Relaxed structures: Pmc21 ScAlN2(010) [wurtzite (10-10)] on I-42d MgGeP2(001)

6 cells of ScAlN2(010) on 3 of MgGeP2(001), with [10-1] along [100]; the film is strained by +4.9% and −4.0% in the plane and −0.3% along its normal. The learned potential PET-MAD placed the film on the substrate, for up to three pairs of terminations. DFT then relaxed up to 6 Å on each side of the interface, with the rest of the substrate held and the rest of the film rigid, and the same atoms of each slab alone.

The interface (48 Al, 21 Ge, 21 Mg, 96 N, 42 P and 48 Sc atoms), relaxed in r2SCAN+rVV10:
276
Lattice="5.7457 0 0 0 17.2372 0 0 0 56" pbc="T T F"
P 1.785 5.027 7.513
P 1.785 10.773 7.513
P 1.785 16.519 7.513
Mg 2.581 3.058 8.804
Mg 2.581 8.804 8.804
Mg 2.581 14.549 8.804
Ge 0.434 5.415 9.156
Ge 0.434 11.16 9.156
Ge 0.434 16.906 9.156
P 4.481 4.212 10.192
P 4.481 9.957 10.192
P 4.481 15.703 10.192
P 1.267 1.48 10.296
P 1.267 7.225 10.296
P 1.267 12.971 10.296
Mg 2.942 0.008 11.54
Mg 2.942 5.753 11.54
Mg 2.942 11.499 11.54
Ge 5.731 2.866 11.654
Ge 5.731 8.612 11.654
Ge 5.731 14.358 11.654
P 1.465 4.161 12.905
P 1.465 9.907 12.905
P 1.465 15.653 12.905
P 4.308 1.596 12.954
P 4.308 7.342 12.954
P 4.308 13.087 12.954
Mg 0 0 14.255
Ge 2.873 2.873 14.255
Mg 0 5.746 14.255
Ge 2.873 8.619 14.255
Mg 0 11.492 14.255
Ge 2.873 14.364 14.255
P 1.61 1.436 15.578
P 4.136 4.309 15.578
P 1.61 7.182 15.578
P 4.136 10.055 15.578
P 1.61 12.928 15.578
P 4.136 15.801 15.578
Ge 2.873 0 16.901
Mg 0 2.873 16.901
Ge 2.873 5.746 16.901
Mg 0 8.619 16.901
Ge 2.873 11.492 16.901
Mg 0 14.364 16.901
P 4.309 1.263 18.225
P 1.436 4.483 18.225
P 4.309 7.009 18.225
P 1.436 10.228 18.225
P 4.309 12.755 18.225
P 1.436 15.974 18.225
Ge 0 0 19.548
Mg 2.873 2.873 19.548
Ge 0 5.746 19.548
Mg 2.873 8.619 19.548
Ge 0 11.492 19.548
Mg 2.873 14.364 19.548
P 1.419 7.05 20.828
P 4.585 9.996 20.778
P 1.301 12.893 20.816
P 4.398 15.892 20.854
P 1.19 1.463 20.988
P 4.39 4.28 21.05
Ge 5.721 14.374 21.941
Ge 0.222 8.617 22.008
Mg 2.981 11.395 22.065
Mg 2.78 0.043 22.358
Ge 5.543 2.749 22.459
Mg 2.692 5.639 22.568
P 4.34 7.498 23.082
P 4.335 13.147 23.313
P 1.491 9.898 23.435
P 1.338 15.467 23.429
P 4.133 1.464 24.001
P 1.061 4.088 23.967
Mg 0.612 12.032 24.169
Ge 3.191 8.811 24.609
Ge 3.037 14.492 24.726
P 2.186 6.608 24.96
Ge 2.466 2.631 25.15
Mg 5.289 6.484 25.093
Mg 5.371 15.841 25.176
P 2.756 12.184 25.611
P 1.285 0.6 25.774
Sc 4.953 2.009 26.916
N 3.101 3.247 26.942
Sc 1.137 4.998 26.998
Sc 4.925 10.44 27.04
Sc 3.051 16.367 27.103
N 5.148 6.229 27.159
Sc 2.635 7.895 27.155
Sc 1.072 13.563 27.198
N 5.18 14.964 27.184
N 3.043 12.067 27.322
N 0.988 9.209 27.361
N 1.396 0.479 27.531
Al 3.889 5.096 27.991
N 4.305 0.441 28.118
Al 1.936 2.205 28.135
N 0.383 3.271 28.064
Al 5.571 7.86 28.103
Al 1.778 10.748 28.145
N 0.255 11.917 28.141
Al 3.917 13.673 28.109
N 2.314 6.096 28.209
N 4.063 9.021 28.189
N 2.38 14.786 28.21
Al 0.04 16.515 28.191
N 4.223 4.684 29.788
Al 3.866 0.753 29.938
N 2.361 1.892 29.894
Al 5.737 3.579 29.895
N 0.315 7.549 29.886
N 2.232 10.495 29.924
N 4.223 13.35 29.906
Al 1.845 6.439 29.967
Al 3.741 9.347 29.991
Al 5.709 12.19 29.98
Al 1.943 15.091 30.004
N 0.425 16.207 29.953
Sc 1.069 0.665 30.935
N 5.093 1.974 30.86
Sc 2.955 3.544 30.925
N 1.196 4.818 30.869
Sc 4.807 6.344 30.915
N 3.071 7.703 30.877
Sc 0.976 9.221 30.925
N 4.999 10.572 30.875
Sc 2.934 12.136 30.94
N 1.212 13.459 30.874
N 3.167 16.367 30.871
Sc 4.874 15.006 30.953
Sc 4.852 2.069 33.011
Sc 1.022 4.941 33.011
Sc 2.937 7.814 33.011
Sc 4.852 10.687 33.011
Sc 1.022 13.56 33.011
Sc 2.937 16.433 33.011
N 1.202 0.532 33.059
N 3.117 3.405 33.059
N 5.032 6.278 33.059
N 1.202 9.151 33.059
N 3.117 12.024 33.059
N 5.032 14.896 33.059
Al 1.893 2.148 33.965
Al 3.808 5.021 33.965
Al 5.723 7.893 33.965
Al 1.893 10.766 33.965
Al 3.808 13.639 33.965
Al 5.723 16.512 33.965
N 4.21 0.403 34.066
N 0.38 3.276 34.066
N 2.295 6.149 34.066
N 4.21 9.022 34.066
N 0.38 11.894 34.066
N 2.295 14.767 34.066
N 2.295 1.841 35.757
N 4.21 4.714 35.757
N 0.38 7.587 35.757
N 2.295 10.46 35.757
N 4.21 13.333 35.757
N 0.38 16.206 35.757
Al 3.808 0.711 35.859
Al 5.724 3.584 35.859
Al 1.893 6.457 35.859
Al 3.808 9.33 35.859
Al 5.724 12.203 35.859
Al 1.893 15.075 35.859
Sc 1.024 0.631 36.813
N 5.031 1.971 36.767
Sc 2.939 3.504 36.813
N 1.2 4.844 36.767
Sc 4.854 6.377 36.813
N 3.115 7.717 36.767
Sc 1.024 9.25 36.813
N 5.031 10.59 36.767
Sc 2.939 12.123 36.813
N 1.2 13.462 36.767
Sc 4.854 14.996 36.813
N 3.115 16.335 36.767
Sc 4.852 2.069 38.908
Sc 1.022 4.941 38.908
Sc 2.937 7.814 38.908
Sc 4.852 10.687 38.908
Sc 1.022 13.56 38.908
Sc 2.937 16.433 38.908
N 1.202 0.532 38.956
N 3.117 3.405 38.956
N 5.032 6.278 38.956
N 1.202 9.151 38.956
N 3.117 12.024 38.956
N 5.032 14.896 38.956
Al 1.893 2.148 39.862
Al 3.808 5.021 39.862
Al 5.723 7.893 39.862
Al 1.893 10.766 39.862
Al 3.808 13.639 39.862
Al 5.723 16.512 39.862
N 4.21 0.403 39.963
N 0.38 3.276 39.963
N 2.295 6.149 39.963
N 4.21 9.022 39.963
N 0.38 11.894 39.963
N 2.295 14.767 39.963
N 2.295 1.841 41.655
N 4.21 4.714 41.655
N 0.38 7.587 41.655
N 2.295 10.46 41.655
N 4.21 13.333 41.655
N 0.38 16.206 41.655
Al 3.808 0.711 41.756
Al 5.724 3.584 41.756
Al 1.893 6.457 41.756
Al 3.808 9.33 41.756
Al 5.724 12.203 41.756
Al 1.893 15.075 41.756
Sc 1.024 0.631 42.71
N 5.031 1.971 42.664
Sc 2.939 3.504 42.71
N 1.2 4.844 42.664
Sc 4.854 6.377 42.71
N 3.115 7.717 42.664
Sc 1.024 9.25 42.71
N 5.031 10.59 42.664
Sc 2.939 12.123 42.71
N 1.2 13.462 42.664
Sc 4.854 14.996 42.71
N 3.115 16.335 42.664
N 1.203 0.536 44.845
Sc 4.857 2.071 44.799
N 3.119 3.409 44.845
Sc 1.027 4.944 44.799
N 5.034 6.282 44.845
Sc 2.942 7.817 44.799
N 1.203 9.155 44.845
Sc 4.857 10.69 44.799
N 3.119 12.028 44.845
Sc 1.027 13.562 44.799
N 5.034 14.901 44.845
Sc 2.942 16.435 44.799
Al 1.893 2.157 45.724
Al 3.809 5.03 45.724
Al 5.724 7.903 45.724
Al 1.893 10.776 45.724
Al 3.809 13.649 45.724
Al 5.724 16.521 45.724
N 4.213 0.409 45.827
N 0.382 3.282 45.827
N 2.297 6.155 45.827
N 4.213 9.027 45.827
N 0.382 11.9 45.827
N 2.297 14.773 45.827
N 2.305 1.847 47.53
N 4.22 4.72 47.53
N 0.389 7.593 47.53
N 2.305 10.465 47.53
N 4.22 13.338 47.53
N 0.389 16.211 47.53
Al 3.842 0.693 47.659
Al 0.012 3.566 47.659
Al 1.927 6.438 47.659
Al 3.842 9.311 47.659
Al 0.012 12.184 47.659
Al 1.927 15.057 47.659
Sc 0.995 0.664 48.495
N 5.091 1.93 48.478
Sc 2.91 3.537 48.495
N 1.26 4.803 48.478
Sc 4.825 6.409 48.495
N 3.176 7.676 48.478
Sc 0.995 9.282 48.495
N 5.091 10.549 48.478
Sc 2.91 12.155 48.495
N 1.26 13.421 48.478
Sc 4.825 15.028 48.495
N 3.176 16.294 48.478

The strained slab of Pmc21 ScAlN2(010) [wurtzite (10-10)] alone (48 Al, 96 N and 48 Sc atoms), relaxed in r2SCAN+rVV10:
192
Lattice="5.7457 0 0 0 17.2372 0 0 0 34.56" pbc="T T F"
Sc 4.822 2.096 6.626
Sc 0.992 4.969 6.626
Sc 2.907 7.842 6.626
Sc 4.822 10.715 6.626
Sc 0.992 13.588 6.626
Sc 2.907 16.461 6.626
N 1.26 0.484 6.664
N 3.176 3.357 6.664
N 5.091 6.23 6.664
N 1.26 9.103 6.664
N 3.176 11.976 6.664
N 5.091 14.849 6.664
Al 1.919 2.125 7.476
Al 3.835 4.998 7.476
Al 0.004 7.871 7.476
Al 1.919 10.744 7.476
Al 3.835 13.617 7.476
Al 0.004 16.49 7.476
N 4.212 0.405 7.602
N 0.382 3.278 7.602
N 2.297 6.151 7.602
N 4.212 9.024 7.602
N 0.381 11.897 7.602
N 2.297 14.77 7.602
N 2.29 1.84 9.306
N 4.205 4.713 9.306
N 0.375 7.586 9.306
N 2.29 10.459 9.306
N 4.205 13.332 9.306
N 0.375 16.204 9.306
Al 3.801 0.718 9.411
Al 5.716 3.591 9.411
Al 1.885 6.464 9.411
Al 3.801 9.336 9.411
Al 5.716 12.209 9.411
Al 1.885 15.082 9.411
Sc 1.017 0.629 10.339
N 5.033 1.965 10.293
Sc 2.933 3.502 10.339
N 1.203 4.838 10.293
Sc 4.848 6.375 10.339
N 3.118 7.711 10.293
Sc 1.017 9.248 10.339
N 5.033 10.584 10.293
Sc 2.933 12.12 10.339
N 1.203 13.457 10.293
Sc 4.848 14.993 10.339
N 3.118 16.33 10.293
Sc 4.848 2.064 12.429
Sc 1.017 4.937 12.429
Sc 2.933 7.81 12.429
Sc 4.848 10.683 12.429
Sc 1.017 13.556 12.429
Sc 2.933 16.428 12.429
N 1.197 0.527 12.477
N 3.113 3.4 12.477
N 5.028 6.273 12.477
N 1.197 9.146 12.477
N 3.113 12.019 12.477
N 5.028 14.892 12.477
Al 1.889 2.143 13.383
Al 3.804 5.016 13.383
Al 5.719 7.889 13.383
Al 1.889 10.762 13.383
Al 3.804 13.635 13.383
Al 5.719 16.508 13.383
N 4.206 0.398 13.484
N 0.375 3.271 13.484
N 2.29 6.144 13.484
N 4.206 9.017 13.484
N 0.375 11.89 13.484
N 2.29 14.763 13.484
N 2.291 1.837 15.176
N 4.206 4.71 15.176
N 0.375 7.582 15.176
N 2.291 10.455 15.176
N 4.206 13.328 15.176
N 0.375 16.201 15.176
Al 3.804 0.707 15.278
Al 5.719 3.579 15.278
Al 1.889 6.452 15.278
Al 3.804 9.325 15.278
Al 5.719 12.198 15.278
Al 1.889 15.071 15.278
Sc 1.019 0.627 16.232
N 5.026 1.966 16.185
Sc 2.934 3.5 16.232
N 1.196 4.839 16.185
Sc 4.85 6.372 16.232
N 3.111 7.712 16.185
Sc 1.019 9.245 16.232
N 5.026 10.585 16.185
Sc 2.934 12.118 16.232
N 1.196 13.458 16.185
Sc 4.85 14.991 16.232
N 3.111 16.331 16.185
Sc 4.848 2.064 18.327
Sc 1.017 4.937 18.327
Sc 2.933 7.81 18.327
Sc 4.848 10.683 18.327
Sc 1.017 13.556 18.327
Sc 2.933 16.428 18.327
N 1.197 0.527 18.374
N 3.113 3.4 18.374
N 5.028 6.273 18.374
N 1.197 9.146 18.374
N 3.113 12.019 18.374
N 5.028 14.892 18.374
Al 1.889 2.143 19.28
Al 3.804 5.016 19.28
Al 5.719 7.889 19.28
Al 1.889 10.762 19.28
Al 3.804 13.635 19.28
Al 5.719 16.508 19.28
N 4.206 0.398 19.381
N 0.375 3.271 19.381
N 2.29 6.144 19.381
N 4.206 9.017 19.381
N 0.375 11.89 19.381
N 2.29 14.763 19.381
N 2.291 1.837 21.073
N 4.206 4.71 21.073
N 0.375 7.582 21.073
N 2.291 10.455 21.073
N 4.206 13.328 21.073
N 0.375 16.201 21.073
Al 3.804 0.707 21.175
Al 5.719 3.579 21.175
Al 1.889 6.452 21.175
Al 3.804 9.325 21.175
Al 5.719 12.198 21.175
Al 1.889 15.071 21.175
Sc 1.019 0.627 22.129
N 5.026 1.966 22.082
Sc 2.934 3.5 22.129
N 1.196 4.839 22.082
Sc 4.85 6.372 22.129
N 3.111 7.712 22.082
Sc 1.019 9.245 22.129
N 5.026 10.585 22.082
Sc 2.934 12.118 22.129
N 1.196 13.458 22.082
Sc 4.85 14.991 22.129
N 3.111 16.331 22.082
Sc 4.853 2.066 24.218
Sc 1.023 4.939 24.218
Sc 2.938 7.812 24.218
Sc 4.853 10.685 24.218
Sc 1.023 13.558 24.218
Sc 2.938 16.431 24.218
N 1.199 0.532 24.264
N 3.114 3.405 24.264
N 5.029 6.277 24.264
N 1.199 9.15 24.264
N 3.114 12.023 24.264
N 5.029 14.896 24.264
Al 1.889 2.152 25.143
Al 3.804 5.025 25.143
Al 5.719 7.898 25.143
Al 1.889 10.771 25.143
Al 3.804 13.644 25.143
Al 5.719 16.517 25.143
N 4.208 0.404 25.246
N 0.378 3.277 25.246
N 2.293 6.15 25.246
N 4.208 9.023 25.246
N 0.378 11.896 25.246
N 2.293 14.769 25.246
N 2.3 1.842 26.949
N 4.215 4.715 26.949
N 0.385 7.588 26.949
N 2.3 10.461 26.949
N 4.215 13.334 26.949
N 0.385 16.207 26.949
Al 3.838 0.688 27.077
Al 0.007 3.561 27.077
Al 1.922 6.434 27.077
Al 3.838 9.307 27.077
Al 0.007 12.179 27.077
Al 1.922 15.052 27.077
Sc 0.99 0.659 27.914
N 5.086 1.925 27.896
Sc 2.905 3.532 27.914
N 1.256 4.798 27.896
Sc 4.821 6.405 27.914
N 3.171 7.671 27.896
Sc 0.99 9.278 27.914
N 5.086 10.544 27.896
Sc 2.905 12.15 27.914
N 1.256 13.417 27.896
Sc 4.821 15.023 27.914
N 3.171 16.29 27.896
